Relaxed surfaces of Ni4GeAs (Pnma)

Miller indices refer to the conventional cell with roughly a = 6.3 Å, b = 3.1 Å, c = 14.9 Å. A slab's termination, or an adsorbate's site, needn't be the most stable one. Unless it was free, the lattice is the bulk crystal's, which may come from another functional.

A (111) slab with H added as an adsorbate (16 As, 16 Ge, 1 H and 64 Ni atoms), relaxed in r2SCAN with the first 48 atoms held:
97
Lattice="6.9756 0 0 1.3344 15.2191 0 0 0 25.0646" pbc="T T F"
As 5.975 7.1 6.007
Ni 5.198 4.957 6.5
Ni 0.64 5.694 6.545
Ge 2.833 5.032 6.583
As 2.117 1.298 6.716
Ni 2.415 14.501 6.706
Ni 4.907 14.771 6.786
Ni 7.616 8.476 6.931
Ge 3.699 12.68 6.925
As 7.165 14.46 6.938
Ni 3.649 2.893 6.987
As 2.925 8.805 7.136
Ni 5.193 8.913 7.074
Ni 1.171 3.423 7.312
Ni 1.326 12.355 7.488
Ge 5.846 3.019 7.581
Ni 4.085 6.766 7.615
Ge 6.631 10.6 7.658
Ni 0.145 1.134 7.962
Ni 5.795 12.777 8.019
Ni 1.696 6.809 8.347
Ni 4.176 10.839 8.309
Ni 4.637 1.024 8.463
Ni 6.611 5.049 8.618
Ni 1.729 10.091 8.67
Ni 4.095 4.494 8.807
Ni 3.711 14.303 8.991
Ni 2.504 2.293 9.159
Ni 6.614 8.564 9.241
Ni 8.083 14.152 9.206
Ge 1.757 4.586 9.376
Ni 3.954 8.563 9.356
Ge 2.488 12.188 9.512
As 5.346 6.64 9.582
As 5.859 14.272 9.79
Ni 6.958 2.888 9.923
Ni 7.11 11.705 9.945
As 1.076 0.726 10.056
As 1.776 8.3 10.134
Ge 4.512 2.615 10.329
Ni 3.132 6.306 10.313
Ni 4.626 12.374 10.445
Ge 5.291 10.141 10.495
Ni 5.805 0.72 10.803
Ni 7.412 6.356 10.855
Ni 5.331 4.716 11.007
Ni 3.152 0.56 11.136
Ni 2.891 10.311 11.068
Ni 2.746 3.929 11.505
Ni 7.293 9.522 11.547
Ni 2.484 13.648 11.452
Ni 5.191 7.874 11.701
Ni 6.81 13.505 11.762
Ni 1.017 1.86 12.117
Ge 7.324 4.096 12.08
Ni 2.499 7.932 12.245
Ge 1.159 11.62 12.227
As 3.86 5.944 12.443
As 4.56 13.485 12.517
Ni 5.507 2.52 12.628
Ni 5.648 11.315 12.627
As 8.081 15.198 12.765
As 7.252 7.598 12.961
Ge 3.148 2.036 13.051
Ni 1.676 5.695 13.231
Ge 3.863 9.632 13.229
Ni 5.988 5.663 13.334
Ni 4.522 0.061 13.362
Ni 3.17 11.896 13.462
Ni 3.252 15.13 13.578
Ni 1.512 9.715 13.774
Ni 3.894 4.137 13.891
Ni 5.953 9.124 13.972
Ni 8.018 13.24 14.084
Ni 1.452 3.387 14.253
Ni 3.789 7.404 14.3
Ni 6.818 1.439 14.562
Ni 5.478 13.082 14.609
Ge 6.831 11.25 14.812
Ge 5.96 3.612 14.909
Ni 1.388 7.474 15.015
Ni 4.304 1.862 15.075
As 2.662 5.408 15.432
Ni 4.552 10.782 15.411
Ni 7.384 5.277 15.524
Ge 1.939 1.537 15.639
Ni 4.945 5.735 15.637
Ni 1.998 11.348 15.589
As 6.791 14.973 15.627
Ni 2.078 14.657 15.801
As 3.552 12.915 15.925
Ni 4.566 14.939 15.865
Ge 2.676 9.191 15.952
Ni 4.87 8.49 16.127
Ni 7.197 9.363 16.125
As 6.567 7.099 16.542
H 5.534 9.889 16.587

A (111) slab with H added as an adsorbate (16 As, 16 Ge, 1 H and 64 Ni atoms), relaxed in r2SCAN with the first 48 atoms held:
97
Lattice="6.9756 0 0 1.3344 15.2191 0 0 0 25.0646" pbc="T T F"
As 5.975 7.1 6.007
Ni 5.198 4.957 6.5
Ni 0.64 5.694 6.545
Ge 2.833 5.032 6.583
As 2.117 1.298 6.716
Ni 2.415 14.501 6.706
Ni 4.907 14.771 6.786
Ni 7.616 8.476 6.931
Ge 3.699 12.68 6.925
As 7.165 14.46 6.938
Ni 3.649 2.893 6.987
As 2.925 8.805 7.136
Ni 5.193 8.913 7.074
Ni 1.171 3.423 7.312
Ni 1.326 12.355 7.488
Ge 5.846 3.019 7.581
Ni 4.085 6.766 7.615
Ge 6.631 10.6 7.658
Ni 0.145 1.134 7.962
Ni 5.795 12.777 8.019
Ni 1.696 6.809 8.347
Ni 4.176 10.839 8.309
Ni 4.637 1.024 8.463
Ni 6.611 5.049 8.618
Ni 1.729 10.091 8.67
Ni 4.095 4.494 8.807
Ni 3.711 14.303 8.991
Ni 2.504 2.293 9.159
Ni 6.614 8.564 9.241
Ni 8.083 14.152 9.206
Ge 1.757 4.586 9.376
Ni 3.954 8.563 9.356
Ge 2.488 12.188 9.512
As 5.346 6.64 9.582
As 5.859 14.272 9.79
Ni 6.958 2.888 9.923
Ni 7.11 11.705 9.945
As 1.076 0.726 10.056
As 1.776 8.3 10.134
Ge 4.512 2.615 10.329
Ni 3.132 6.306 10.313
Ni 4.626 12.374 10.445
Ge 5.291 10.141 10.495
Ni 5.805 0.72 10.803
Ni 7.412 6.356 10.855
Ni 5.331 4.716 11.007
Ni 3.152 0.56 11.136
Ni 2.891 10.311 11.068
Ni 2.748 3.916 11.504
Ni 2.472 13.655 11.451
Ni 7.287 9.519 11.558
Ni 5.205 7.864 11.714
Ni 6.8 13.509 11.771
Ni 1.013 1.851 12.12
Ge 7.322 4.084 12.078
Ge 1.145 11.628 12.215
Ni 2.516 7.923 12.252
As 3.864 5.918 12.431
As 4.549 13.489 12.52
Ni 5.5 2.519 12.63
Ni 5.636 11.331 12.626
As 8.069 15.189 12.781
As 7.274 7.581 12.958
Ge 3.145 2.039 13.063
Ni 1.686 5.67 13.216
Ge 3.913 9.636 13.171
Ni 6 5.661 13.327
Ni 4.509 0.07 13.361
Ni 3.124 11.946 13.487
Ni 3.24 15.129 13.58
Ni 1.584 9.774 13.735
Ni 3.911 4.141 13.915
Ni 6.031 9.149 13.966
Ni 8.009 13.201 14.103
Ni 3.945 7.41 14.228
Ni 1.458 3.391 14.255
Ni 6.822 1.452 14.56
Ni 5.514 13.083 14.609
Ge 5.99 3.633 14.923
Ni 1.509 7.496 14.94
Ge 6.802 11.19 14.858
Ni 4.318 1.871 15.082
Ni 4.492 10.8 15.241
As 2.731 5.47 15.43
Ni 7.438 5.322 15.498
Ge 1.947 1.547 15.644
Ni 5.024 5.771 15.649
As 6.785 14.976 15.624
Ni 1.947 11.33 15.76
As 3.523 12.917 15.844
Ni 2.068 14.673 15.795
Ge 2.845 9.165 15.871
Ni 4.559 14.937 15.856
Ni 5.025 8.538 16.041
Ni 7.461 9.378 16.187
As 6.688 7.17 16.551
H 1.095 10.672 16.981

A (111) slab with H added as an adsorbate (16 As, 16 Ge, 1 H and 64 Ni atoms), relaxed in r2SCAN with the first 48 atoms held:
97
Lattice="6.9756 0 0 1.3344 15.2191 0 0 0 25.0646" pbc="T T F"
As 5.975 7.1 6.007
Ni 5.198 4.957 6.5
Ni 0.64 5.694 6.545
Ge 2.833 5.032 6.583
As 2.117 1.298 6.716
Ni 2.415 14.501 6.706
Ni 4.907 14.771 6.786
Ni 7.616 8.476 6.931
Ge 3.699 12.68 6.925
As 7.165 14.46 6.938
Ni 3.649 2.893 6.987
As 2.925 8.805 7.136
Ni 5.193 8.913 7.074
Ni 1.171 3.423 7.312
Ni 1.326 12.355 7.488
Ge 5.846 3.019 7.581
Ni 4.085 6.766 7.615
Ge 6.631 10.6 7.658
Ni 0.145 1.134 7.962
Ni 5.795 12.777 8.019
Ni 1.696 6.809 8.347
Ni 4.176 10.839 8.309
Ni 4.637 1.024 8.463
Ni 6.611 5.049 8.618
Ni 1.729 10.091 8.67
Ni 4.095 4.494 8.807
Ni 3.711 14.303 8.991
Ni 2.504 2.293 9.159
Ni 6.614 8.564 9.241
Ni 8.083 14.152 9.206
Ge 1.757 4.586 9.376
Ni 3.954 8.563 9.356
Ge 2.488 12.188 9.512
As 5.346 6.64 9.582
As 5.859 14.272 9.79
Ni 6.958 2.888 9.923
Ni 7.11 11.705 9.945
As 1.076 0.726 10.056
As 1.776 8.3 10.134
Ge 4.512 2.615 10.329
Ni 3.132 6.306 10.313
Ni 4.626 12.374 10.445
Ge 5.291 10.141 10.495
Ni 5.805 0.72 10.803
Ni 7.412 6.356 10.855
Ni 5.331 4.716 11.007
Ni 3.152 0.56 11.136
Ni 2.891 10.311 11.068
Ni 2.495 13.683 11.423
Ni 2.752 3.92 11.493
Ni 7.289 9.514 11.55
Ni 5.216 7.882 11.706
Ni 6.81 13.513 11.761
Ni 1.02 1.855 12.117
Ge 7.326 4.088 12.065
Ge 1.127 11.622 12.223
Ni 2.527 7.928 12.26
As 3.868 5.946 12.438
As 4.568 13.503 12.513
Ni 5.513 2.521 12.618
Ni 5.665 11.336 12.652
As 8.096 15.174 12.777
Ge 3.16 2.046 13.047
As 7.28 7.6 12.98
Ni 1.685 5.668 13.194
Ge 3.896 9.651 13.176
Ni 6.007 5.681 13.307
Ni 4.537 0.079 13.355
Ni 3.13 11.943 13.391
Ni 3.271 15.151 13.571
Ni 1.543 9.764 13.735
Ni 3.925 4.143 13.881
Ni 5.992 9.142 14.002
Ni 7.979 13.195 14.098
Ni 1.476 3.392 14.245
Ni 4.019 7.459 14.223
Ni 6.829 1.453 14.545
Ni 5.504 13.099 14.604
Ge 6.003 3.633 14.89
Ni 1.617 7.479 14.921
Ge 6.765 11.192 14.982
Ni 4.325 1.88 15.072
Ni 4.458 10.829 15.211
As 2.739 5.44 15.413
Ni 0.471 5.323 15.468
Ge 1.953 1.55 15.629
Ni 5.022 5.737 15.622
Ni 1.991 11.346 15.581
As 6.793 14.993 15.623
Ni 2.076 14.674 15.767
As 3.533 12.932 15.857
Ni 4.569 14.949 15.864
Ge 2.821 9.21 15.995
Ni 7.459 9.269 16.075
Ni 4.995 8.597 16.171
As 6.66 7.145 16.479
H 3.955 8.544 17.293

A (111) slab with Cl added as an adsorbate (16 As, 1 Cl, 16 Ge and 64 Ni atoms), relaxed in r2SCAN with the first 48 atoms held:
97
Lattice="6.9756 0 0 1.3344 15.2191 0 0 0 25.0646" pbc="T T F"
As 5.975 7.1 6.007
Ni 5.198 4.957 6.5
Ni 0.64 5.694 6.545
Ge 2.833 5.032 6.583
As 2.117 1.298 6.716
Ni 2.415 14.501 6.706
Ni 4.907 14.771 6.786
Ni 7.616 8.476 6.931
Ge 3.699 12.68 6.925
As 7.165 14.46 6.938
Ni 3.649 2.893 6.987
As 2.925 8.805 7.136
Ni 5.193 8.913 7.074
Ni 1.171 3.423 7.312
Ni 1.326 12.355 7.488
Ge 5.846 3.019 7.581
Ni 4.085 6.766 7.615
Ge 6.631 10.6 7.658
Ni 0.145 1.134 7.962
Ni 5.795 12.777 8.019
Ni 1.696 6.809 8.347
Ni 4.176 10.839 8.309
Ni 4.637 1.024 8.463
Ni 6.611 5.049 8.618
Ni 1.729 10.091 8.67
Ni 4.095 4.494 8.807
Ni 3.711 14.303 8.991
Ni 2.504 2.293 9.159
Ni 6.614 8.564 9.241
Ni 8.083 14.152 9.206
Ge 1.757 4.586 9.376
Ni 3.954 8.563 9.356
Ge 2.488 12.188 9.512
As 5.346 6.64 9.582
As 5.859 14.272 9.79
Ni 6.958 2.888 9.923
Ni 7.11 11.705 9.945
As 1.076 0.726 10.056
As 1.776 8.3 10.134
Ge 4.512 2.615 10.329
Ni 3.132 6.306 10.313
Ni 4.626 12.374 10.445
Ge 5.291 10.141 10.495
Ni 5.805 0.72 10.803
Ni 7.412 6.356 10.855
Ni 5.331 4.716 11.007
Ni 3.152 0.56 11.136
Ni 2.891 10.311 11.068
Ni 2.497 13.682 11.425
Ni 2.749 3.931 11.488
Ni 7.321 9.557 11.519
Ni 5.24 7.901 11.685
Ni 6.803 13.513 11.761
Ni 1.017 1.864 12.12
Ge 7.31 4.091 12.071
Ge 1.149 11.642 12.214
Ni 2.619 7.948 12.301
As 3.875 5.988 12.469
As 4.569 13.509 12.515
Ni 5.511 2.514 12.62
Ni 5.675 11.322 12.653
As 8.092 15.187 12.761
As 7.324 7.649 12.872
Ge 3.145 2.04 13.042
Ni 1.661 5.695 13.16
Ge 3.947 9.663 13.194
Ni 5.986 5.738 13.286
Ni 4.535 0.082 13.36
Ni 3.151 11.92 13.353
Ni 3.259 15.137 13.583
Ni 3.877 4.132 13.831
Ni 1.557 9.77 13.775
Ni 6.037 9.092 14.069
Ni 8.005 13.239 14.075
Ni 1.441 3.403 14.264
Ni 4.022 7.618 14.544
Ni 6.832 1.426 14.551
Ni 5.516 13.112 14.602
Ge 5.978 3.578 14.89
Ni 1.489 7.508 14.928
Ge 6.817 11.224 14.874
Ni 4.306 1.883 15.068
Ni 4.481 10.868 15.224
Ni 7.31 5.347 15.412
As 2.578 5.408 15.375
Ge 1.943 1.542 15.633
Ni 4.825 5.497 15.637
Ni 2.017 11.431 15.56
As 6.809 14.992 15.626
As 6.221 7.29 15.778
Ni 2.094 14.641 15.785
Ge 2.741 9.24 15.94
Ni 4.586 14.962 15.866
As 3.603 12.945 15.959
Ni 7.392 9.394 16.241
Ni 4.908 8.919 16.572
Cl 6.182 9.89 18.057

A (111) slab (16 As, 16 Ge and 64 Ni atoms), relaxed in r2SCAN with the first 48 atoms held:
96
Lattice="6.9756 0 0 1.3344 15.2191 0 0 0 25.0646" pbc="T T F"
As 5.975 7.1 6.007
Ni 5.198 4.957 6.5
Ni 0.64 5.694 6.545
Ge 2.833 5.032 6.583
As 2.117 1.298 6.716
Ni 2.415 14.501 6.706
Ni 4.907 14.771 6.786
Ni 7.616 8.476 6.931
Ge 3.699 12.68 6.925
As 7.165 14.46 6.938
Ni 3.649 2.893 6.987
As 2.925 8.805 7.136
Ni 5.193 8.913 7.074
Ni 1.171 3.423 7.312
Ni 1.326 12.355 7.488
Ge 5.846 3.019 7.581
Ni 4.085 6.766 7.615
Ge 6.631 10.6 7.658
Ni 0.145 1.134 7.962
Ni 5.795 12.777 8.019
Ni 1.696 6.809 8.347
Ni 4.176 10.839 8.309
Ni 4.637 1.024 8.463
Ni 6.611 5.049 8.618
Ni 1.729 10.091 8.67
Ni 4.095 4.494 8.807
Ni 3.711 14.303 8.991
Ni 2.504 2.293 9.159
Ni 6.614 8.564 9.241
Ni 8.083 14.152 9.206
Ge 1.757 4.586 9.376
Ni 3.954 8.563 9.356
Ge 2.488 12.188 9.512
As 5.346 6.64 9.582
As 5.859 14.272 9.79
Ni 6.958 2.888 9.923
Ni 7.11 11.705 9.945
As 1.076 0.726 10.056
As 1.776 8.3 10.134
Ge 4.512 2.615 10.329
Ni 3.132 6.306 10.313
Ni 4.626 12.374 10.445
Ge 5.291 10.141 10.495
Ni 5.805 0.72 10.803
Ni 7.412 6.356 10.855
Ni 5.331 4.716 11.007
Ni 3.152 0.56 11.136
Ni 2.891 10.311 11.068
Ni 2.492 13.671 11.432
Ni 2.75 3.919 11.497
Ni 7.287 9.514 11.557
Ni 5.205 7.871 11.708
Ni 6.814 13.511 11.76
Ni 1.019 1.857 12.119
Ge 7.327 4.089 12.07
Ni 2.51 7.924 12.249
Ge 1.13 11.616 12.234
As 3.866 5.931 12.431
As 4.568 13.501 12.511
Ni 5.51 2.524 12.621
Ni 5.664 11.341 12.641
As 8.094 15.179 12.775
As 7.27 7.59 12.984
Ge 3.157 2.043 13.052
Ni 1.687 5.668 13.206
Ge 3.888 9.643 13.189
Ni 6.002 5.665 13.323
Ni 4.535 0.074 13.356
Ni 3.14 11.931 13.401
Ni 3.267 15.147 13.573
Ni 1.549 9.736 13.756
Ni 3.918 4.139 13.892
Ni 6.007 9.18 13.951
Ni 7.984 13.206 14.098
Ni 3.947 7.423 14.219
Ni 1.472 3.393 14.258
Ni 6.827 1.455 14.546
Ni 5.496 13.092 14.605
Ge 5.993 3.631 14.904
Ni 1.56 7.464 14.946
Ge 6.777 11.212 14.982
Ni 4.32 1.874 15.075
Ni 4.477 10.806 15.256
As 2.719 5.422 15.426
Ni 7.426 5.319 15.493
Ge 1.947 1.549 15.64
Ni 5.003 5.755 15.633
Ni 1.998 11.339 15.576
As 6.789 14.989 15.625
Ni 2.074 14.676 15.774
As 3.53 12.93 15.863
Ni 4.565 14.947 15.858
Ni 5.003 8.53 16.025
Ge 2.811 9.199 15.973
Ni 7.419 9.269 16.066
As 6.646 7.128 16.569

A (110) slab with H added as an adsorbate (16 As, 16 Ge, 1 H and 64 Ni atoms), relaxed in r2SCAN with the first 48 atoms held:
97
Lattice="6.9756 0 0 0 14.9698 0 0 0 25.7167" pbc="T T F"
As 1.79 0.914 5.776
Ni 3.419 2.241 6.503
Ni 0.947 13.936 6.483
Ni 3.408 14.375 6.506
Ni 1 2.944 6.618
Ge 5.611 2.847 6.694
As 5.671 13.927 6.67
Ge 2.284 12.218 7.03
Ni 6.848 0.961 7.362
Ni 6.436 4.872 7.452
As 4.934 6.511 7.517
Ni 6.904 11.937 7.611
Ni 3.963 4.328 7.687
Ni 6.385 8.256 7.738
Ni 3.92 8.505 7.85
Ge 1.656 4.677 8.008
As 1.677 8.447 7.962
Ni 4.387 12.499 8.011
Ni 4.481 0.888 8.14
Ge 5.249 10.321 8.11
Ni 2.43 2.508 8.665
Ni 2.819 10.613 8.739
Ni 2.929 6.445 8.756
Ni 2.412 14.098 8.768
Ni 6.743 14.003 8.913
Ni 6.871 2.993 8.99
Ni 0.426 6.54 9.169
Ni 0.347 9.991 9.252
As 1.069 0.892 9.422
Ge 4.525 2.862 9.559
Ni 5.31 5.127 9.716
Ge 1.113 12.179 9.657
As 4.576 14.114 9.672
Ni 5.255 8.475 10.046
Ni 2.643 8.532 10.181
Ni 5.717 11.896 10.187
Ni 5.847 1.025 10.265
Ni 2.78 4.395 10.34
Ni 3.156 0.909 10.68
Ni 3.197 12.52 10.65
Ge 0.357 4.649 10.773
As 3.989 6.628 10.808
As 0.417 8.347 10.845
Ge 3.976 10.334 10.952
Ni 1.09 2.464 11.203
Ni 1.07 14.057 11.27
Ni 1.714 6.464 11.389
Ni 1.563 10.619 11.473
Ni 5.556 3.141 11.752
Ni 5.4 13.944 11.827
Ni 6.053 6.567 11.953
Ni 6.05 9.962 11.983
Ge 3.139 2.853 12.279
As 6.695 0.879 12.366
Ge 6.803 12.147 12.418
As 3.126 14.1 12.421
Ni 3.948 8.401 12.523
Ni 3.91 5.045 12.581
Ni 4.337 11.846 12.876
Ni 4.468 1.042 13.046
Ni 1.384 4.424 13.038
Ni 1.261 8.524 12.95
Ni 1.858 0.981 13.174
Ge 5.994 4.708 13.575
As 2.531 6.653 13.556
Ni 1.841 12.591 13.57
As 6.019 8.392 13.749
Ge 2.574 10.345 13.712
Ni 6.762 2.504 13.98
Ni 6.71 14.057 14.018
Ni 0.208 10.483 14.232
Ni 0.357 6.559 14.33
Ni 4.29 3.136 14.484
Ni 4.681 6.637 14.468
Ni 4.167 13.925 14.477
Ni 4.622 9.915 14.622
Ge 5.517 12.166 15.022
Ge 1.853 2.838 15.118
Ni 2.7 5.023 15.206
Ni 2.456 8.365 15.169
As 5.442 0.958 15.261
Ni 3.198 1.028 15.374
Ni 0.739 0.754 15.492
Ni 0.187 4.462 15.61
Ni 3.233 11.814 15.709
Ni 0.681 12.38 15.772
As 2.217 13.997 15.781
Ni 0.051 8.495 15.885
Ge 4.797 4.739 16.19
As 1.385 6.457 16.548
Ge 1.352 10.328 16.506
Ni 3.648 6.889 16.723
Ni 5.879 10.551 16.661
Ni 6.126 6.437 16.784
Ni 3.541 9.692 16.843
H 4.215 11.151 17.026
As 5.241 8.381 17.45

A (110) slab with H added as an adsorbate (16 As, 16 Ge, 1 H and 64 Ni atoms), relaxed in r2SCAN with the first 48 atoms held:
97
Lattice="6.9756 0 0 0 14.9698 0 0 0 25.7167" pbc="T T F"
As 1.79 0.914 5.776
Ni 3.419 2.241 6.503
Ni 0.947 13.936 6.483
Ni 3.408 14.375 6.506
Ni 1 2.944 6.618
Ge 5.611 2.847 6.694
As 5.671 13.927 6.67
Ge 2.284 12.218 7.03
Ni 6.848 0.961 7.362
Ni 6.436 4.872 7.452
As 4.934 6.511 7.517
Ni 6.904 11.937 7.611
Ni 3.963 4.328 7.687
Ni 6.385 8.256 7.738
Ni 3.92 8.505 7.85
Ge 1.656 4.677 8.008
As 1.677 8.447 7.962
Ni 4.387 12.499 8.011
Ni 4.481 0.888 8.14
Ge 5.249 10.321 8.11
Ni 2.43 2.508 8.665
Ni 2.819 10.613 8.739
Ni 2.929 6.445 8.756
Ni 2.412 14.098 8.768
Ni 6.743 14.003 8.913
Ni 6.871 2.993 8.99
Ni 0.426 6.54 9.169
Ni 0.347 9.991 9.252
As 1.069 0.892 9.422
Ge 4.525 2.862 9.559
Ni 5.31 5.127 9.716
Ge 1.113 12.179 9.657
As 4.576 14.114 9.672
Ni 5.255 8.475 10.046
Ni 2.643 8.532 10.181
Ni 5.717 11.896 10.187
Ni 5.847 1.025 10.265
Ni 2.78 4.395 10.34
Ni 3.156 0.909 10.68
Ni 3.197 12.52 10.65
Ge 0.357 4.649 10.773
As 3.989 6.628 10.808
As 0.417 8.347 10.845
Ge 3.976 10.334 10.952
Ni 1.09 2.464 11.203
Ni 1.07 14.057 11.27
Ni 1.714 6.464 11.389
Ni 1.563 10.619 11.473
Ni 5.564 3.132 11.751
Ni 5.408 13.95 11.832
Ni 6.058 6.56 11.943
Ni 6.042 9.964 11.997
Ge 3.147 2.845 12.275
As 6.701 0.873 12.374
Ge 6.795 12.149 12.416
As 3.127 14.093 12.423
Ni 3.97 8.399 12.536
Ni 3.936 5.03 12.57
Ni 1.293 8.519 12.948
Ni 4.332 11.869 12.863
Ni 4.472 1.037 13.043
Ni 1.411 4.415 13.038
Ni 1.864 0.979 13.175
As 2.556 6.625 13.54
Ge 6.015 4.697 13.573
Ni 1.796 12.638 13.596
As 6.058 8.382 13.744
Ge 2.619 10.346 13.66
Ni 6.782 2.507 13.98
Ni 6.697 14.025 14.053
Ni 0.271 10.517 14.2
Ni 0.386 6.539 14.307
Ni 4.305 3.131 14.488
Ni 4.714 6.628 14.452
Ni 4.191 13.919 14.477
Ni 4.704 9.954 14.594
Ge 1.879 2.842 15.123
Ni 2.601 8.351 15.104
Ge 5.488 12.118 15.083
Ni 2.746 5.025 15.218
As 5.449 0.953 15.254
Ni 3.205 1.018 15.375
Ni 0.743 0.765 15.488
Ni 3.169 11.802 15.544
Ni 0.23 4.473 15.608
As 2.192 13.985 15.736
Ni 0.173 8.495 15.82
Ni 0.631 12.394 15.944
Ge 4.852 4.753 16.193
Ge 1.515 10.293 16.431
As 1.464 6.496 16.53
Ni 6.192 6.474 16.744
Ni 3.738 6.919 16.72
Ni 3.688 9.717 16.738
Ni 6.137 10.563 16.708
H 6.716 11.993 17.252
As 5.36 8.447 17.445

A (110) slab with H added as an adsorbate (16 As, 16 Ge, 1 H and 64 Ni atoms), relaxed in r2SCAN with the first 48 atoms held:
97
Lattice="6.9756 0 0 0 14.9698 0 0 0 25.7167" pbc="T T F"
As 1.79 0.914 5.776
Ni 3.419 2.241 6.503
Ni 0.947 13.936 6.483
Ni 3.408 14.375 6.506
Ni 1 2.944 6.618
Ge 5.611 2.847 6.694
As 5.671 13.927 6.67
Ge 2.284 12.218 7.03
Ni 6.848 0.961 7.362
Ni 6.436 4.872 7.452
As 4.934 6.511 7.517
Ni 6.904 11.937 7.611
Ni 3.963 4.328 7.687
Ni 6.385 8.256 7.738
Ni 3.92 8.505 7.85
Ge 1.656 4.677 8.008
As 1.677 8.447 7.962
Ni 4.387 12.499 8.011
Ni 4.481 0.888 8.14
Ge 5.249 10.321 8.11
Ni 2.43 2.508 8.665
Ni 2.819 10.613 8.739
Ni 2.929 6.445 8.756
Ni 2.412 14.098 8.768
Ni 6.743 14.003 8.913
Ni 6.871 2.993 8.99
Ni 0.426 6.54 9.169
Ni 0.347 9.991 9.252
As 1.069 0.892 9.422
Ge 4.525 2.862 9.559
Ni 5.31 5.127 9.716
Ge 1.113 12.179 9.657
As 4.576 14.114 9.672
Ni 5.255 8.475 10.046
Ni 2.643 8.532 10.181
Ni 5.717 11.896 10.187
Ni 5.847 1.025 10.265
Ni 2.78 4.395 10.34
Ni 3.156 0.909 10.68
Ni 3.197 12.52 10.65
Ge 0.357 4.649 10.773
As 3.989 6.628 10.808
As 0.417 8.347 10.845
Ge 3.976 10.334 10.952
Ni 1.09 2.464 11.203
Ni 1.07 14.057 11.27
Ni 1.714 6.464 11.389
Ni 1.563 10.619 11.473
Ni 5.569 3.136 11.745
Ni 5.439 13.964 11.847
Ni 6.055 6.568 11.952
Ni 6.026 9.947 12.02
Ge 3.157 2.847 12.247
As 6.717 0.874 12.375
As 3.163 14.123 12.389
Ni 3.97 8.386 12.536
Ge 6.742 12.135 12.465
Ni 3.923 5.03 12.573
Ni 4.335 11.911 12.89
Ni 4.49 1.063 13.05
Ni 1.385 4.43 12.997
Ni 1.271 8.497 12.951
Ni 1.876 0.973 13.212
Ni 1.81 12.582 13.426
As 2.546 6.634 13.546
Ge 5.999 4.687 13.574
Ge 2.605 10.326 13.639
As 6.054 8.368 13.807
Ni 6.74 2.493 13.987
Ni 6.757 14.099 14.125
Ni 0.262 10.457 14.218
Ni 0.378 6.503 14.311
Ni 4.293 3.108 14.515
Ni 4.708 6.609 14.452
Ni 4.706 10.011 14.528
Ni 4.188 13.993 14.482
Ge 1.892 2.882 14.963
Ni 2.652 8.38 15.076
Ni 2.742 5.026 15.199
Ge 5.433 12.191 15.231
As 5.407 0.984 15.329
As 2.029 13.986 15.42
Ni 3.129 11.817 15.471
Ni 3.136 1.023 15.554
Ni 0.215 4.436 15.62
Ni 0.729 0.924 15.668
Ni 0.656 12.297 15.769
Ni 0.291 8.431 15.857
Ge 4.833 4.731 16.2
Ge 1.531 10.311 16.519
As 1.445 6.419 16.56
Ni 6.128 10.418 16.58
H 1.993 1.338 16.657
Ni 6.17 6.448 16.737
Ni 3.708 6.893 16.715
Ni 3.726 9.751 16.693
As 5.331 8.399 17.43

A (110) slab with Cl added as an adsorbate (16 As, 1 Cl, 16 Ge and 64 Ni atoms), relaxed in r2SCAN with the first 48 atoms held:
97
Lattice="6.9756 0 0 0 14.9698 0 0 0 25.7167" pbc="T T F"
As 1.79 0.914 5.776
Ni 3.419 2.241 6.503
Ni 0.947 13.936 6.483
Ni 3.408 14.375 6.506
Ni 1 2.944 6.618
Ge 5.611 2.847 6.694
As 5.671 13.927 6.67
Ge 2.284 12.218 7.03
Ni 6.848 0.961 7.362
Ni 6.436 4.872 7.452
As 4.934 6.511 7.517
Ni 6.904 11.937 7.611
Ni 3.963 4.328 7.687
Ni 6.385 8.256 7.738
Ni 3.92 8.505 7.85
Ge 1.656 4.677 8.008
As 1.677 8.447 7.962
Ni 4.387 12.499 8.011
Ni 4.481 0.888 8.14
Ge 5.249 10.321 8.11
Ni 2.43 2.508 8.665
Ni 2.819 10.613 8.739
Ni 2.929 6.445 8.756
Ni 2.412 14.098 8.768
Ni 6.743 14.003 8.913
Ni 6.871 2.993 8.99
Ni 0.426 6.54 9.169
Ni 0.347 9.991 9.252
As 1.069 0.892 9.422
Ge 4.525 2.862 9.559
Ni 5.31 5.127 9.716
Ge 1.113 12.179 9.657
As 4.576 14.114 9.672
Ni 5.255 8.475 10.046
Ni 2.643 8.532 10.181
Ni 5.717 11.896 10.187
Ni 5.847 1.025 10.265
Ni 2.78 4.395 10.34
Ni 3.156 0.909 10.68
Ni 3.197 12.52 10.65
Ge 0.357 4.649 10.773
As 3.989 6.628 10.808
As 0.417 8.347 10.845
Ge 3.976 10.334 10.952
Ni 1.09 2.464 11.203
Ni 1.07 14.057 11.27
Ni 1.714 6.464 11.389
Ni 1.563 10.619 11.473
Ni 5.545 3.143 11.748
Ni 5.381 13.943 11.826
Ni 6.053 6.538 11.918
Ni 6.067 9.973 11.949
Ge 3.138 2.864 12.268
As 6.697 0.869 12.363
Ge 6.779 12.15 12.405
As 3.121 14.127 12.425
Ni 3.982 8.418 12.514
Ni 3.882 5.068 12.596
Ni 4.361 11.831 12.901
Ni 4.472 1.05 13.031
Ni 1.362 4.4 13.021
Ni 1.335 8.534 12.989
Ni 1.856 1.003 13.174
Ni 1.828 12.561 13.435
Ge 5.965 4.701 13.568
As 2.548 6.694 13.596
As 6.068 8.401 13.668
Ge 2.64 10.331 13.686
Ni 6.747 2.491 13.978
Ni 6.714 14.041 13.99
Ni 0.229 10.509 14.221
Ni 0.346 6.527 14.258
Ni 4.29 3.128 14.462
Ni 4.679 6.691 14.457
Ni 4.218 13.932 14.454
Ni 4.699 9.878 14.725
Ge 1.833 2.81 15.095
Ni 2.676 4.979 15.147
Ge 5.507 12.128 15.086
As 5.457 0.939 15.253
Ni 2.673 8.51 15.348
Ni 3.214 1.03 15.356
Ni 0.752 0.71 15.477
Ni 3.161 11.849 15.479
Ni 0.161 4.44 15.594
Ni 0.701 12.438 15.718
Ni 0.173 8.486 15.807
As 2.274 14.01 15.8
Ge 4.777 4.643 16.208
As 1.312 6.428 16.51
Ge 1.427 10.36 16.472
Ni 6.06 6.432 16.646
As 4.942 8.386 16.695
Ni 3.547 6.607 16.766
Ni 6.087 10.566 16.758
Ni 3.59 10.127 17.12
Cl 4.841 11.353 18.442
